Relaxed structures: R3m Ga3PO7(11-20) on P21/c La2SiO5(010)

4 cells of Ga3PO7(11-20) on 2 of La2SiO5(010), with [2-201] along [101]; the film is strained by +3.8% and −3.1% in the plane and +0.6% along its normal. The learned potential PET-MAD placed the film on the substrate, for up to three pairs of terminations. DFT then relaxed up to 6 Å on each side of the interface, with the rest of the substrate held and the rest of the film rigid, and the same atoms of each slab alone.

The interface (60 Ga, 40 La, 240 O, 20 P and 20 Si atoms), relaxed in r2SCAN+rVV10:
380
Lattice="4.0497 8.7938 0 -9.9737 8.7938 0 0 0 51.84" pbc="T T F"
O -0.28 3.738 6.686
O -3.242 12.532 6.686
O -0.182 1.078 7.473
O -5.985 7.808 7.482
O 1.026 7.808 7.482
La -8.114 8.633 7.53
La -1.102 8.633 7.53
O -3.144 9.872 7.473
La -6.093 5.48 7.733
La 0.918 5.48 7.733
Si -0.38 2.646 7.84
Si -3.342 11.44 7.84
O -1.247 6.298 7.918
O -4.209 15.091 7.918
O -3.746 5.423 8.27
O -6.708 14.217 8.27
O -1.72 2.623 8.839
O -4.682 11.416 8.839
O 0.806 3.132 8.898
O -2.156 11.926 8.898
Si -2.457 6.111 8.988
Si -5.419 14.904 8.988
La -4.815 8.936 9.165
La 2.197 8.936 9.165
O -7.178 9.734 9.287
O -0.166 9.734 9.287
O -2.663 7.703 9.4
O -5.625 16.497 9.4
La -6.877 12.186 9.679
La 0.134 12.186 9.679
O -2.104 5.214 10.288
O -5.683 5.254 10.324
O 1.329 5.254 10.324
O -5.066 14.008 10.288
La -0.475 3.397 11.046
La -3.437 12.191 11.046
O -0.666 0.999 11.207
O -6.064 7.767 11.182
O 0.948 7.767 11.182
La -8.399 8.869 11.23
La -1.387 8.869 11.23
O -3.628 9.793 11.207
Si -5.89 6.204 11.604
Si 1.122 6.204 11.604
O -8.256 11.365 11.658
O -1.245 11.365 11.658
O -2.82 3.191 11.922
O -5.782 11.985 11.922
O -0.131 5.59 12.462
O -3.093 14.383 12.462
O -4.664 6.219 12.712
O 2.348 6.219 12.712
Si -7.059 11.42 12.766
Si -0.047 11.42 12.766
O -2.302 7.8 13.13
La -4.567 8.693 13.116
La 2.444 8.693 13.116
O -5.264 16.594 13.13
O -6.862 9.844 13.175
O 0.149 9.844 13.175
La -2.466 5.372 13.336
La -5.428 14.166 13.336
O -7.297 12.375 14.037
O -0.286 12.375 14.037
O -0.829 3.582 14.076
O -3.792 12.375 14.076
La -5.972 5.372 14.777
La 1.04 5.372 14.777
O -0.394 1.05 14.938
O -3.356 9.844 14.938
O -5.808 7.8 14.984
O 1.203 7.8 14.984
La -8.073 8.693 14.997
La -1.061 8.693 14.997
Si -0.591 2.627 15.347
Si -3.553 11.42 15.347
O -1.158 6.219 15.402
O -4.12 15.012 15.402
O -3.636 5.59 15.651
O -6.598 14.383 15.651
O 0.674 3.204 16.213
O -2.288 11.998 16.213
O -1.804 2.575 16.463
Si -2.371 6.167 16.517
O -4.766 11.369 16.463
Si -5.333 14.961 16.517
O -2.568 7.744 16.926
La -4.862 8.895 16.867
La 2.149 8.895 16.867
O -7.127 9.788 16.881
O -0.116 9.788 16.881
O -5.53 16.538 16.926
La -6.964 12.216 17.087
La 0.048 12.216 17.087
O -5.638 5.212 17.827
O -2.132 5.212 17.788
O 1.373 5.212 17.827
O -5.094 14.006 17.788
La -0.496 3.422 18.528
La -3.458 12.216 18.528
O -0.659 0.994 18.735
O -6.073 7.744 18.689
O 0.938 7.744 18.689
La -8.368 8.895 18.748
La -1.357 8.895 18.748
O -3.622 9.788 18.735
Si -5.877 6.167 19.098
Si 1.135 6.167 19.098
O -8.272 11.369 19.152
O -1.26 11.369 19.152
O -2.831 3.204 19.402
O -5.793 11.998 19.402
O -0.152 5.644 19.943
O -3.107 14.412 19.938
O -4.677 6.232 20.222
O 2.341 6.22 20.209
Si -7.055 11.395 20.262
Si -0.043 11.379 20.262
La 2.472 8.715 20.625
O -5.261 16.586 20.629
O -2.28 7.803 20.689
La -4.518 8.736 20.743
O -6.845 9.824 20.669
O 0.146 9.807 20.684
La -5.433 14.155 20.735
La -2.49 5.36 20.773
O -0.76 3.564 21.365
O -3.693 12.311 21.386
O -7.304 12.336 21.539
O -0.286 12.305 21.545
La -5.994 5.325 22.17
La 0.978 5.404 22.172
O -0.197 1.11 22.404
La -7.985 8.628 22.547
O -3.143 9.878 22.477
O 1.273 7.839 22.569
La -1.063 8.617 22.616
Si -0.564 2.695 22.709
O -5.718 7.959 22.74
Si -3.526 11.454 22.747
O -4.131 14.914 22.75
O -1.248 6.186 22.895
O -3.749 5.529 23.007
O -6.663 14.334 23.082
O -1.95 2.474 23.549
O -4.953 11.255 23.537
O 0.617 3.41 23.574
O -2.338 12.158 23.635
Si -5.352 14.925 23.84
Si -2.557 6.193 23.895
O -5.525 16.479 24.163
O -2.823 7.729 24.284
La 2.47 8.999 24.29
La -7.071 12.142 24.299
La 0.04 11.994 24.386
La -4.701 9.168 24.682
O -7.449 9.796 24.688
O 0.069 9.527 24.756
O -5.055 13.897 25.035
O -2.449 5.143 25.116
O 2.159 4.854 26.14
O -0.231 0.305 26.241
O -4.916 4.516 26.246
O -0.333 6.859 26.234
Ga -8.414 9.315 26.167
O -5.487 11.282 26.173
Ga -0.025 8.626 26.317
O -3.063 9.876 26.404
O -2.711 2.696 26.513
Ga -4.78 12.932 26.477
O -7.615 7.627 26.578
Ga -3.333 5.261 26.694
P -7.418 14.064 27.53
O -5.763 8.9 27.634
O -8.01 10.535 27.622
O -0.502 2.459 27.732
P -1.902 3.033 27.744
O -3.072 6.786 27.7
O 1.303 8.861 27.689
O -6.875 15.482 27.652
O -1.816 4.618 27.767
Ga -1.192 6.483 27.767
P -6.689 7.666 27.803
Ga 3.093 8.54 27.811
O -1.154 8.986 27.762
P -2.408 9.953 27.754
Ga -6.208 10.736 27.789
Ga -1.824 13.184 27.821
O -3.656 13.393 27.805
O -5.71 6.479 27.852
O -6.158 13.145 27.879
O -1.845 11.33 28.075
O 1.551 4.909 28.625
O -3.173 9.368 28.931
Ga 0.741 2.093 29.12
O -2.574 2.6 29.052
O -7.476 7.63 29.095
O -4.609 4.659 29.182
Ga -4.199 6.565 29.228
O -9.84 9.02 29.215
O -0.245 6.871 29.288
Ga 0.266 8.738 29.277
O -5.202 11.224 29.258
Ga -4.78 13.088 29.343
Ga 0.076 11.97 30.147
O -0.018 3.543 30.205
Ga 0.523 5.363 30.154
O -4.985 7.945 30.232
Ga -4.455 9.769 30.186
O -0.508 10.142 30.226
O -5.511 14.594 30.183
Ga -4.943 16.443 30.177
O -2.816 6.226 30.422
O 1.699 8.402 30.419
O -7.825 10.657 30.406
O -3.293 12.841 30.416
O -0.972 1.336 31.693
Ga -1.089 3.225 31.692
O -2.913 3.447 31.691
O -0.861 5.534 31.692
O 1.605 5.646 31.691
O -5.959 5.733 31.693
P -2.07 6.543 31.694
Ga -6.076 7.622 31.692
O -7.9 7.844 31.691
O -1.441 7.932 31.693
P 2.448 8.742 31.694
Ga -1.558 9.82 31.692
O -5.848 9.931 31.692
O -3.382 10.043 31.691
P -7.057 10.94 31.694
O -1.33 12.129 31.692
O -6.428 12.329 31.693
P -2.539 13.139 31.694
Ga -6.545 14.217 31.692
O -6.317 16.526 31.692
O -2.842 6.205 32.948
O 1.676 8.403 32.948
O -7.829 10.601 32.948
O -3.311 12.8 32.948
O -0.029 3.57 33.194
Ga 0.513 5.421 33.22
O -5.016 7.967 33.194
Ga -4.474 9.818 33.22
O -0.498 10.165 33.194
Ga 0.044 12.017 33.22
O -5.485 14.562 33.194
Ga -4.943 16.413 33.22
Ga 0.746 2.122 34.129
Ga -4.241 6.519 34.129
Ga 0.277 8.717 34.129
Ga -4.71 13.114 34.129
O -4.784 4.669 34.155
O -0.265 6.868 34.155
O -9.77 9.066 34.155
O -5.252 11.265 34.155
O -2.614 2.909 34.411
O 1.904 5.108 34.411
O -7.601 7.306 34.411
O -3.083 9.504 34.411
O -0.627 2.236 35.659
P -1.836 3.246 35.662
O -1.207 4.634 35.661
Ga -1.324 6.522 35.659
O -5.614 6.633 35.659
O -3.148 6.745 35.658
P -6.822 7.643 35.662
Ga 3.195 8.721 35.659
O -1.095 8.831 35.659
O 1.371 8.944 35.658
O -6.194 9.031 35.661
P -2.304 9.841 35.662
Ga -6.31 10.919 35.659
O -8.134 11.142 35.658
O -1.675 11.229 35.661
Ga -1.792 13.118 35.659
O -6.082 13.228 35.659
O -3.616 13.34 35.658
P -7.291 14.238 35.662
O -6.662 15.626 35.661
O -2.608 2.907 36.915
O 1.911 5.105 36.915
O -7.595 7.304 36.915
O -3.076 9.502 36.915
Ga 0.747 2.123 37.188
O -4.782 4.669 37.161
Ga -4.24 6.52 37.188
O -0.264 6.867 37.161
Ga 0.278 8.719 37.188
O -9.769 9.066 37.161
O -5.25 11.264 37.161
Ga -4.708 13.116 37.188
O -0.031 3.57 38.122
Ga 0.511 5.42 38.097
O -5.018 7.967 38.122
Ga -4.475 9.817 38.097
O -0.5 10.165 38.122
Ga 0.043 12.015 38.097
O -5.487 14.562 38.122
Ga -4.944 16.412 38.097
O -2.849 6.207 38.379
O 1.67 8.405 38.379
O -7.835 10.604 38.379
O -3.317 12.802 38.379
O -0.972 1.336 39.628
Ga -1.089 3.225 39.626
O -2.913 3.447 39.626
O -0.861 5.534 39.627
O 1.605 5.646 39.626
O -5.959 5.733 39.628
P -2.07 6.543 39.629
Ga -6.076 7.622 39.626
O -7.9 7.844 39.626
O -1.441 7.932 39.628
P 2.448 8.742 39.629
Ga -1.558 9.82 39.626
O -5.848 9.931 39.627
O -3.382 10.043 39.626
P -7.057 10.94 39.629
O -1.33 12.129 39.627
O -6.428 12.329 39.628
P -2.539 13.139 39.629
Ga -6.545 14.217 39.626
O -6.317 16.526 39.627
O -2.768 6.258 40.947
O 1.751 8.457 40.947
O -7.754 10.655 40.947
O -3.236 12.854 40.947
O 0.079 3.514 41.005
O -4.908 7.911 41.005
O -0.39 10.11 41.005
O -5.376 14.507 41.005
Ga 0.482 5.381 41.168
Ga -4.505 9.778 41.168
Ga 0.013 11.976 41.168
Ga -4.974 16.373 41.168
Ga 0.763 2.166 42.088
O -4.681 4.727 42.086
Ga -4.223 6.563 42.088
O -0.163 6.925 42.086
Ga 0.295 8.761 42.088
O -9.668 9.123 42.086
O -5.15 11.322 42.086
Ga -4.692 13.158 42.088
O -2.678 2.799 42.382
O 1.84 4.997 42.382
O -7.665 7.195 42.382
O -3.147 9.394 42.382
O -1.091 4.728 42.915
O -6.078 9.125 42.915
O -1.56 11.323 42.915
O -6.547 15.72 42.915
P -1.684 3.383 43.38
P -6.671 7.78 43.38
P -2.153 9.978 43.38
P -7.14 14.375 43.38
O -0.611 2.307 43.514
Ga -1.31 6.552 43.472
O -5.597 6.704 43.514
Ga 3.208 8.751 43.472
O -1.079 8.902 43.514
Ga -6.297 10.949 43.472
Ga -1.778 13.147 43.472
O -6.066 13.299 43.514
O -3.114 6.49 43.72
O 1.405 8.689 43.72
O -8.1 10.887 43.72
O -3.582 13.085 43.72
Ga -3.551 5.052 44.747
Ga 0.967 7.25 44.747
Ga -8.538 9.448 44.747
Ga -4.02 11.647 44.747
O -2.341 3.682 44.759
O 2.177 5.88 44.759
O -7.328 8.079 44.759
O -2.81 10.277 44.759
O -0.625 6.679 45.162
O 3.893 8.877 45.162
O -5.612 11.076 45.162
O -1.094 13.274 45.162

The strained slab of R3m Ga3PO7(11-20) alone (60 Ga, 140 O and 20 P atoms), relaxed in r2SCAN+rVV10:
220
Lattice="4.0497 8.7938 0 -9.9737 8.7938 0 0 0 33.6" pbc="T T F"
O -0.123 0.11 7.32
O -5.11 4.504 7.321
O -0.591 6.701 7.32
O -5.578 11.106 7.318
O -2.309 3.693 7.689
Ga -3.515 5.061 7.725
O 2.21 5.891 7.688
Ga 1.003 7.259 7.724
O -7.294 8.091 7.686
Ga -8.501 9.458 7.721
O -2.78 10.285 7.687
Ga -3.982 11.657 7.72
O -3.093 6.505 8.759
O 1.426 8.704 8.76
O -8.079 10.901 8.758
O -3.562 13.098 8.758
O -0.597 2.318 8.955
Ga -1.291 6.577 9.006
O -5.583 6.717 8.957
Ga 3.227 8.779 9.006
O -1.065 8.914 8.955
Ga -6.276 10.977 9.004
Ga -1.761 13.173 9.006
O -6.052 13.312 8.955
P -1.663 3.406 9.076
P -6.648 7.806 9.074
P -2.132 10.002 9.073
P -7.117 14.4 9.075
O -1.073 4.742 9.538
O -6.055 9.142 9.532
O -1.542 11.338 9.534
O -6.528 15.737 9.535
O -2.677 2.823 10.056
O 1.841 5.025 10.054
O -7.662 7.227 10.057
O -3.147 9.421 10.054
Ga 0.787 2.187 10.382
O -4.647 4.755 10.386
Ga -4.199 6.581 10.383
O -0.13 6.955 10.387
Ga 0.318 8.781 10.383
O -9.635 9.154 10.387
O -5.116 11.35 10.387
Ga -4.669 13.177 10.383
Ga 0.503 5.406 11.302
Ga -4.484 9.8 11.302
Ga 0.035 12 11.302
Ga -4.953 16.398 11.302
O -5.356 14.532 11.45
O 0.099 3.54 11.451
O -2.743 6.269 11.517
O -4.888 7.933 11.45
O 1.774 8.468 11.516
O -0.37 10.134 11.45
O -7.731 10.667 11.516
O -3.211 12.866 11.516
O -0.953 1.353 12.834
Ga -1.069 3.242 12.832
O -2.894 3.465 12.831
O -0.841 5.551 12.832
O 1.625 5.663 12.831
O -5.939 5.751 12.834
P -2.05 6.561 12.835
Ga -6.056 7.639 12.832
O -7.88 7.861 12.831
O -1.421 7.949 12.834
P 2.468 8.759 12.835
Ga -1.538 9.837 12.832
O -5.828 9.948 12.832
O -3.362 10.06 12.831
P -7.037 10.957 12.835
O -1.31 12.146 12.832
O -6.408 12.346 12.834
P -2.519 13.156 12.835
Ga -6.525 14.234 12.832
O -6.297 16.543 12.832
O -2.822 6.222 14.088
O 1.696 8.42 14.088
O -7.809 10.619 14.088
O -3.291 12.817 14.088
O -0.01 3.587 14.334
O -4.996 7.984 14.334
O -0.478 10.182 14.334
O -5.465 14.579 14.334
Ga 0.533 5.438 14.361
Ga -4.454 9.835 14.361
Ga 0.064 12.034 14.361
Ga -4.923 16.431 14.361
Ga 0.766 2.139 15.27
O -4.764 4.686 15.295
Ga -4.221 6.536 15.27
O -0.246 6.885 15.295
Ga 0.297 8.735 15.27
O -9.751 9.083 15.295
O -5.232 11.282 15.295
Ga -4.69 13.132 15.27
O -2.595 2.926 15.552
O 1.924 5.125 15.552
O -7.581 7.323 15.552
O -3.063 9.522 15.552
O -0.607 2.253 16.8
P -1.816 3.263 16.802
O -1.187 4.651 16.801
Ga -1.304 6.54 16.799
O -5.594 6.65 16.8
O -3.128 6.762 16.799
P -6.803 7.66 16.802
Ga 3.214 8.738 16.799
O -1.076 8.848 16.8
O -6.174 9.048 16.801
O 1.39 8.961 16.799
P -2.284 9.858 16.802
Ga -6.291 10.936 16.799
O -8.115 11.159 16.799
O -1.655 11.247 16.801
Ga -1.772 13.135 16.799
O -6.063 13.246 16.8
O -3.596 13.358 16.799
P -7.271 14.255 16.802
O -6.642 15.644 16.801
O -2.588 2.924 18.056
O 1.93 5.122 18.056
O -7.575 7.321 18.056
O -3.056 9.519 18.056
Ga 0.767 2.141 18.328
O -4.762 4.686 18.301
Ga -4.22 6.538 18.328
O -0.244 6.885 18.301
Ga 0.298 8.736 18.328
O -9.749 9.083 18.301
O -5.231 11.281 18.301
Ga -4.689 13.133 18.328
Ga 0.531 5.437 19.237
Ga -4.456 9.834 19.237
Ga 0.063 12.032 19.237
Ga -4.924 16.429 19.237
O -0.011 3.587 19.263
O -4.998 7.984 19.263
O -0.48 10.183 19.263
O -5.467 14.58 19.263
O -2.829 6.224 19.519
O 1.689 8.422 19.519
O -7.816 10.621 19.519
O -3.297 12.819 19.519
O -0.953 1.354 20.769
Ga -1.069 3.242 20.767
O -2.894 3.465 20.766
O -0.841 5.551 20.767
O 1.625 5.663 20.766
O -5.939 5.751 20.769
P -2.05 6.561 20.77
Ga -6.056 7.639 20.767
O -7.88 7.861 20.766
O -1.421 7.949 20.769
P 2.468 8.759 20.77
Ga -1.538 9.837 20.767
O -5.828 9.948 20.767
O -3.362 10.06 20.766
P -7.037 10.957 20.77
O -1.31 12.146 20.767
O -6.408 12.346 20.769
P -2.519 13.156 20.77
Ga -6.525 14.234 20.767
O -6.297 16.543 20.767
O 0.099 3.532 22.146
O -2.748 6.276 22.088
O -4.888 7.929 22.146
O 1.77 8.474 22.088
O -0.37 10.127 22.146
O -7.735 10.672 22.088
O -3.216 12.871 22.088
O -5.357 14.524 22.146
Ga 0.502 5.398 22.308
Ga -4.485 9.795 22.308
Ga 0.033 11.994 22.308
Ga -4.954 16.391 22.308
Ga 0.783 2.183 23.228
O -4.662 4.744 23.226
Ga -4.204 6.58 23.228
O -0.143 6.942 23.226
Ga 0.315 8.779 23.228
O -9.648 9.141 23.226
O -5.13 11.339 23.226
Ga -4.672 13.176 23.228
O -2.659 2.816 23.522
O 1.86 5.014 23.522
O -7.645 7.213 23.522
O -3.127 9.411 23.522
O -1.071 4.745 24.055
O -6.058 9.142 24.055
O -1.54 11.341 24.055
O -6.527 15.738 24.055
P -1.664 3.4 24.521
P -6.651 7.797 24.521
P -2.133 9.995 24.521
P -7.12 14.392 24.521
Ga -1.29 6.569 24.612
Ga 3.228 8.768 24.612
Ga -6.277 10.966 24.612
Ga -1.759 13.165 24.612
O -0.591 2.324 24.654
O -5.577 6.721 24.654
O -1.059 8.92 24.654
O -6.046 13.317 24.654
O -3.094 6.507 24.861
O 1.425 8.706 24.861
O -8.081 10.904 24.861
O -3.562 13.103 24.861
O -2.321 3.699 25.9
Ga -3.531 5.069 25.887
O 2.197 5.898 25.9
Ga 0.987 7.267 25.887
O -7.308 8.096 25.9
Ga -8.518 9.466 25.887
O -2.79 10.295 25.9
Ga -4 11.664 25.887
O -0.605 6.696 26.302
O 3.913 8.894 26.302
O -5.592 11.093 26.302
O -1.074 13.291 26.302

The interface (60 Ga, 40 La, 240 O, 20 P and 20 Si atoms), relaxed in r2SCAN+rVV10:
380
Lattice="4.0497 8.7938 0 -9.9737 8.7938 0 0 0 51.84" pbc="T T F"
O -0.28 3.738 6.566
O -3.242 12.532 6.566
O -0.182 1.078 7.353
O -5.985 7.808 7.362
O 1.026 7.808 7.362
La -8.114 8.633 7.41
La -1.102 8.633 7.41
O -3.144 9.872 7.353
La -6.093 5.48 7.613
La 0.918 5.48 7.613
Si -0.38 2.646 7.72
Si -3.342 11.44 7.72
O -1.247 6.298 7.798
O -4.209 15.091 7.798
O -3.746 5.423 8.15
O -6.708 14.217 8.15
O -1.72 2.623 8.719
O -4.682 11.416 8.719
O 0.806 3.132 8.778
O -2.156 11.926 8.778
Si -2.457 6.111 8.867
Si -5.419 14.904 8.867
La -4.815 8.936 9.045
La 2.197 8.936 9.045
O -7.178 9.734 9.166
O -0.166 9.734 9.166
O -2.663 7.703 9.28
O -5.625 16.497 9.28
La -6.877 12.186 9.559
La 0.134 12.186 9.559
O -2.104 5.214 10.168
O -5.683 5.254 10.203
O 1.329 5.254 10.203
O -5.066 14.008 10.168
La -0.475 3.397 10.925
La -3.437 12.191 10.925
O -0.666 0.999 11.087
O -6.064 7.767 11.062
O 0.948 7.767 11.062
La -8.399 8.869 11.11
La -1.387 8.869 11.11
O -3.628 9.793 11.087
Si -5.89 6.204 11.483
Si 1.122 6.204 11.483
O -8.256 11.365 11.538
O -1.245 11.365 11.538
O -2.82 3.191 11.802
O -5.782 11.985 11.802
O -0.131 5.59 12.342
O -3.093 14.383 12.342
O -4.664 6.219 12.592
O 2.348 6.219 12.592
Si -7.059 11.42 12.646
Si -0.047 11.42 12.646
O -2.302 7.8 13.009
La -4.567 8.693 12.996
La 2.444 8.693 12.996
O -5.264 16.594 13.009
O -6.862 9.844 13.055
O 0.149 9.844 13.055
La -2.466 5.372 13.216
La -5.428 14.166 13.216
O -7.297 12.375 13.917
O -0.286 12.375 13.917
O -0.829 3.582 13.956
O -3.792 12.375 13.956
La -5.972 5.372 14.657
La 1.04 5.372 14.657
O -0.394 1.05 14.818
O -3.356 9.844 14.818
O -5.808 7.8 14.863
O 1.203 7.8 14.863
La -8.073 8.693 14.877
La -1.061 8.693 14.877
Si -0.591 2.627 15.227
Si -3.553 11.42 15.227
O -1.158 6.219 15.281
O -4.12 15.012 15.281
O -3.636 5.59 15.531
O -6.598 14.383 15.531
O 0.674 3.204 16.093
O -2.288 11.998 16.093
O -1.804 2.575 16.342
O -4.766 11.369 16.342
Si -2.371 6.167 16.396
Si -5.333 14.961 16.396
La -4.862 8.895 16.747
La 2.149 8.895 16.747
O -2.568 7.744 16.805
O -7.127 9.788 16.76
O -0.116 9.788 16.76
O -5.53 16.538 16.805
La -6.964 12.216 16.966
La 0.048 12.216 16.966
O -5.638 5.212 17.707
O -2.132 5.212 17.668
O 1.373 5.212 17.707
O -5.094 14.006 17.668
La -0.496 3.422 18.408
La -3.458 12.216 18.408
O -0.659 0.994 18.614
O -6.073 7.744 18.569
O 0.938 7.744 18.569
La -8.368 8.895 18.628
La -1.357 8.895 18.628
O -3.622 9.788 18.614
Si -5.877 6.167 18.978
Si 1.135 6.167 18.978
O -8.272 11.369 19.032
O -1.26 11.369 19.032
O -2.831 3.204 19.282
O -5.793 11.998 19.282
O -0.155 5.627 19.804
O -3.095 14.346 19.823
O -4.705 6.245 20.127
O 2.344 6.225 20.079
Si -7.048 11.385 20.14
Si -0.052 11.387 20.146
O -2.352 7.793 20.486
La 2.471 8.73 20.52
O 0.192 9.816 20.516
La -2.495 5.366 20.602
O -6.859 9.832 20.615
O -5.241 16.616 20.555
La -4.469 8.777 20.688
La -5.448 14.196 20.651
O -0.79 3.575 21.311
O -0.364 12.304 21.424
O -7.246 12.361 21.397
O -3.953 12.541 21.718
La -6.034 5.394 22.045
La 0.975 5.417 22.03
O -2.819 10.234 22.102
O -0.246 1.136 22.319
O 1.278 7.803 22.407
La -1.014 8.717 22.456
O -5.804 7.804 22.604
La -8.11 8.645 22.56
Si -0.498 2.738 22.665
O -1.245 6.163 22.682
O -4.161 15.063 22.735
O -3.772 5.451 22.9
Si -3.556 11.459 22.851
O -6.681 14.314 22.955
O 0.808 3.397 23.383
Si -2.563 6.234 23.636
O -4.819 10.794 23.631
O -1.749 2.663 23.698
O -2.904 7.801 23.771
Si -5.4 14.888 23.805
La -6.829 12.089 23.933
O -2.611 12.348 23.988
O 0.045 9.897 24.111
La 2.27 9.071 24.177
O -5.748 16.392 24.223
La 0.146 12.068 24.362
La -4.941 8.608 24.718
O -7.194 9.649 24.706
O -5.075 13.608 24.778
O -2.384 5.386 25.01
Ga -3.287 13.276 25.549
O -7.845 12.104 26.2
O -3.265 14.948 26.239
O -1.268 12.996 26.305
O -3.44 7.816 26.391
Ga -7.283 10.382 26.362
Ga -2.433 6.322 26.548
O 2.007 9.164 26.472
O -5.411 10.661 26.502
O -9.442 8.592 26.605
O -0.733 6.902 26.907
O -3.275 3.066 27.051
Ga 2.881 7.771 27.341
O -4.039 12.588 27.284
P -4.338 4.111 27.504
O 1.365 5.683 27.527
Ga 1.203 3.777 27.723
O -3.554 5.439 27.729
Ga 0.873 9.994 27.747
P -4.615 11.204 27.721
O -0.563 3.569 27.835
O -0.89 9.847 27.779
Ga -4.143 14.712 27.815
O -3.463 10.211 27.938
O -6.12 14.994 27.907
P 0.276 6.663 28.018
O -5.655 8.34 28.014
P -8.965 8.9 28.003
O -8.122 10.178 28.025
Ga -3.885 8.296 28.087
O 1.14 7.904 28.342
O -8.163 7.725 28.535
O -0.932 12.556 28.846
O 3.781 8.931 28.855
O -5.429 11.339 28.975
O -0.353 6.127 29.288
O -2.553 8.102 29.342
Ga -1.862 10.03 29.263
O -7.67 12.624 29.308
O -2.912 14.572 29.279
Ga -1.491 3.389 29.362
O 1.811 10.435 29.354
Ga -6.519 7.717 29.474
Ga -6.994 14.354 29.455
Ga -2.171 13.165 30.222
O -2.4 4.794 30.272
Ga -1.833 6.657 30.311
Ga 2.628 8.995 30.349
Ga -6.798 11.14 30.269
O -2.774 11.374 30.314
O 2.307 7.032 30.409
O -7.231 9.271 30.404
O -5.544 14.036 30.537
O -0.151 3.029 30.592
O -5.085 7.401 30.566
O -0.617 9.628 30.596
O -0.209 0.297 31.822
P 0.634 3.393 31.826
Ga -3.372 4.472 31.823
O -5.196 4.694 31.822
O 1.263 4.782 31.825
Ga 1.146 6.67 31.823
O -3.144 6.781 31.823
O -0.678 6.893 31.822
P -4.353 7.79 31.826
Ga -8.359 8.868 31.823
O 1.374 8.979 31.823
O -3.724 9.179 31.825
P 0.166 9.989 31.826
Ga -3.841 11.067 31.823
O -8.131 11.178 31.823
O -5.665 11.29 31.822
O 0.795 11.377 31.825
O -3.612 13.376 31.823
P -4.821 14.386 31.826
O -4.192 15.774 31.825
O -0.138 3.054 33.08
O -5.125 7.451 33.08
O -0.606 9.65 33.08
O -5.593 14.047 33.08
O -2.312 4.817 33.325
O 2.206 7.015 33.325
O -7.299 9.214 33.325
O -2.781 11.412 33.325
Ga -1.77 6.668 33.352
Ga 2.748 8.867 33.352
Ga -6.757 11.065 33.352
Ga -2.239 13.264 33.352
Ga -1.537 3.369 34.261
Ga -6.524 7.766 34.261
O -2.548 8.115 34.287
Ga -2.006 9.965 34.261
O 1.97 10.313 34.287
O -7.535 12.512 34.287
Ga -6.992 14.361 34.261
O -3.017 14.71 34.287
O -0.379 6.354 34.543
O -5.366 10.751 34.543
O -0.847 12.95 34.543
O -5.834 17.347 34.543
Ga 1.381 3.372 35.791
O -2.91 3.483 35.791
O -0.443 3.595 35.79
P -4.118 4.493 35.793
O 1.609 5.681 35.791
O -3.489 5.881 35.793
P 0.4 6.691 35.793
Ga -3.606 7.769 35.791
O -7.896 7.88 35.791
O -5.43 7.992 35.79
O 1.029 8.079 35.793
P -9.105 8.889 35.793
Ga 0.912 9.968 35.791
O -3.378 10.078 35.791
O -0.912 10.191 35.79
O -8.476 10.278 35.793
P -4.587 11.088 35.793
O -3.958 12.476 35.793
Ga -4.075 14.365 35.791
O -5.899 14.587 35.79
O -0.372 6.352 37.047
O -5.359 10.749 37.047
O -0.841 12.948 37.047
O -5.828 17.345 37.047
Ga -1.536 3.37 37.319
Ga -6.522 7.767 37.319
O -2.546 8.114 37.293
Ga -2.004 9.966 37.319
O 1.972 10.313 37.293
O -7.533 12.511 37.293
Ga -6.991 14.363 37.319
O -3.015 14.71 37.293
Ga -1.771 6.667 38.228
Ga 2.747 8.865 38.228
Ga -6.758 11.064 38.228
Ga -2.24 13.262 38.228
O -2.314 4.817 38.254
O 2.204 7.016 38.254
O -7.301 9.214 38.254
O -2.782 11.412 38.254
O -0.144 3.057 38.511
O -5.131 7.454 38.511
O -0.613 9.652 38.511
O -5.6 14.049 38.511
O -0.209 0.297 39.757
P 0.634 3.393 39.761
Ga -3.372 4.472 39.758
O -5.196 4.694 39.757
O 1.263 4.782 39.76
Ga 1.146 6.67 39.758
O -3.144 6.781 39.758
O -0.678 6.893 39.757
P -4.353 7.79 39.761
Ga -8.359 8.868 39.758
O 1.374 8.979 39.758
O -3.724 9.179 39.76
P 0.166 9.989 39.761
Ga -3.841 11.067 39.758
O -8.131 11.178 39.758
O -5.665 11.29 39.757
O 0.795 11.377 39.76
O -3.612 13.376 39.758
P -4.821 14.386 39.761
O -4.192 15.774 39.76
O -0.164 3.03 40.984
O -5.15 7.427 40.984
O -0.632 9.625 40.984
O -5.619 14.022 40.984
O -2.3 4.844 41.258
Ga -1.822 6.695 41.294
O 2.218 7.042 41.258
Ga 2.696 8.893 41.294
O -7.287 9.241 41.258
Ga -6.809 11.092 41.294
O -2.768 11.439 41.258
Ga -2.29 13.29 41.294
O -2.703 8.083 42.142
O 1.816 10.281 42.142
O -7.689 12.48 42.142
O -3.171 14.678 42.142
Ga -1.558 3.299 42.184
Ga -6.545 7.696 42.184
Ga -2.027 9.895 42.184
Ga -7.014 14.291 42.184
O -0.233 0.285 43.012
O -5.22 4.681 43.012
O -0.702 6.88 43.012
O -5.688 11.277 43.012
O -3.159 3.351 43.373
O 1.36 5.55 43.373
O -8.145 7.748 43.373
O -3.627 9.947 43.373
O -0.611 3.546 43.687
Ga 1.132 3.675 43.685
O -5.598 7.943 43.687
Ga -3.855 8.072 43.685
O -1.079 10.142 43.687
Ga 0.663 10.27 43.685
O -6.066 14.539 43.687
Ga -4.324 14.667 43.685
O -3.061 5.757 43.834
O 1.457 7.956 43.834
O -8.048 10.154 43.834
O -3.53 12.353 43.834
P -3.947 4.524 43.877
P 0.571 6.722 43.877
P -8.934 8.921 43.877
P -4.415 11.119 43.877
Ga -1.78 6.765 44.805
Ga 2.739 8.964 44.805
Ga -6.767 11.162 44.805
Ga -2.248 13.361 44.805
O -4.558 4.272 45.286
O -0.04 6.47 45.286
O -2.916 7.989 45.251
O -9.545 8.669 45.286
O 1.602 10.187 45.251
O -5.027 10.867 45.286
O -7.903 12.386 45.251
O -3.385 14.584 45.251
